Relaxed surfaces of BaYCuTe3 (Cmcm)

Miller indices refer to the conventional cell with roughly a = 4.4 Å, b = 14.9 Å, c = 11.4 Å. A slab's termination, or an adsorbate's site, needn't be the most stable one. Unless it was free, the lattice is the bulk crystal's, which may come from another functional.

A (130) slab (8 Ba, 8 Cu, 24 Te and 8 Y atoms), relaxed in r2SCAN+rVV10:
48
Lattice="9.9216 0 0 0 11.3552 0 0 0 28.289" pbc="T T F"
Te 3.206 8.516 8.476
Cu 5.74 8.516 8.559
Ba 9.698 8.516 8.59
Te 6.996 6.344 8.844
Te 6.996 10.689 8.844
Te 1.121 0.66 9.473
Te 1.121 5.018 9.473
Y 4.094 5.778 9.477
Y 4.094 11.255 9.477
Te 4.78 2.839 9.691
Ba 8.334 2.839 9.892
Cu 2.23 2.839 10.492
Cu 2.97 8.516 11.132
Ba 6.86 8.516 11.746
Te 0.368 8.516 11.883
Te 4.081 6.428 12.344
Te 4.081 10.605 12.344
Y 1.07 0.022 12.485
Y 1.07 5.656 12.485
Te 8.038 0.708 12.758
Te 8.038 4.97 12.758
Ba 5.304 2.839 13.125
Te 1.879 2.839 13.152
Cu 9.212 2.839 13.75
Cu 9.894 8.516 14.539
Te 7.306 8.516 15.137
Ba 3.881 8.516 15.164
Te 1.147 6.385 15.531
Te 1.147 10.648 15.531
Y 8.114 5.699 15.804
Y 8.114 11.333 15.804
Te 5.104 0.75 15.945
Te 5.104 4.928 15.945
Te 8.817 2.839 16.406
Ba 2.325 2.839 16.543
Cu 6.214 2.839 17.157
Cu 6.954 8.516 17.797
Ba 0.851 8.516 18.397
Te 4.405 8.516 18.598
Y 5.091 0.101 18.812
Y 5.091 5.577 18.812
Te 8.064 6.338 18.816
Te 8.064 10.695 18.816
Te 2.189 0.666 19.445
Te 2.189 5.011 19.445
Cu 3.444 2.839 19.73
Ba 9.408 2.839 19.699
Te 5.979 2.839 19.813

A (011) slab (6 Ba, 6 Cu, 18 Te and 6 Y atoms), relaxed in r2SCAN+rVV10:
36
Lattice="4.4098 0 0 0 18.646 0 0 0 29.9111" pbc="T T F"
Cu 0 3.568 8.509
Te 2.205 4.892 8.503
Te 0 0.992 8.685
Te 2.205 9.651 9.747
Y 2.205 2.355 10.25
Ba 0 6.781 10.417
Y 0 11.64 10.502
Te 2.205 13.792 10.494
Ba 0 16.517 10.665
Te 0 3.565 12.181
Te 2.205 18.598 12.155
Cu 2.205 9.631 12.362
Cu 0 1.09 13.09
Te 2.205 7.114 13.161
Te 0 10.868 13.333
Te 0 15.542 14.184
Ba 2.205 3.606 14.816
Y 0 8.273 14.956
Y 2.205 17.596 14.956
Ba 2.205 12.941 15.095
Te 0 1.005 15.727
Te 0 5.679 16.578
Te 2.205 9.432 16.75
Cu 0 15.456 16.821
Cu 2.205 6.915 17.55
Te 0 12.981 17.73
Te 2.205 16.595 17.756
Ba 0 0.029 19.246
Te 2.205 2.754 19.418
Y 0 4.906 19.409
Ba 0 9.765 19.494
Y 2.205 14.192 19.661
Te 2.205 6.896 20.165
Te 0 15.554 21.226
Te 2.205 11.655 21.408
Cu 0 12.978 21.402

A (010) slab (4 Ba, 4 Cu, 12 Te and 4 Y atoms), relaxed in r2SCAN+rVV10:
24
Lattice="4.4098 0 0 0 11.3552 0 0 0 30.6101" pbc="T T F"
Ba 0 8.516 8.579
Te 2.205 6.264 9.594
Te 2.205 10.769 9.594
Te 0 2.839 10.487
Cu 2.205 8.516 11.05
Y 0 0.169 11.683
Y 0 5.509 11.683
Cu 2.205 2.839 12.033
Te 0 8.516 12.494
Te 2.205 0.726 13.702
Te 2.205 4.952 13.702
Ba 2.205 8.516 15.181
Ba 0 2.839 15.429
Te 0 6.404 16.908
Te 0 10.629 16.908
Te 2.205 2.839 18.116
Cu 0 8.516 18.577
Y 2.205 5.846 18.927
Y 2.205 11.187 18.927
Cu 0 2.839 19.56
Te 2.205 8.516 20.123
Te 0 0.586 21.016
Te 0 5.091 21.016
Ba 2.205 2.839 22.031

A (001) slab (4 Ba, 4 Cu, 12 Te and 4 Y atoms), relaxed in r2SCAN+rVV10 with the first 6 atoms held:
24
Lattice="4.4098 0 0 0 14.7896 0 0 0 27.1552" pbc="T T F"
Cu 2.205 0.493 13.578
Ba 0 3.708 13.578
Te 2.205 6.369 13.578
Cu 0 7.888 13.578
Ba 2.205 11.102 13.578
Te 0 13.764 13.578
Te 2.205 8.337 7.661
Cu 0 7.264 8.429
Ba 0 10.79 8.479
Te 2.205 13.132 9.623
Te 0 5.303 10.038
Y 2.205 7.252 10.6
Y 0 0.051 10.876
Te 2.205 2.049 11.423
Te 0 9.4 11.492
Te 2.205 2.005 15.663
Te 0 9.444 15.732
Y 2.205 7.446 16.28
Y 0 14.647 16.555
Te 2.205 12.698 17.118
Te 0 5.737 17.532
Ba 2.205 3.395 18.676
Cu 2.205 14.659 18.726
Te 0 0.942 19.494
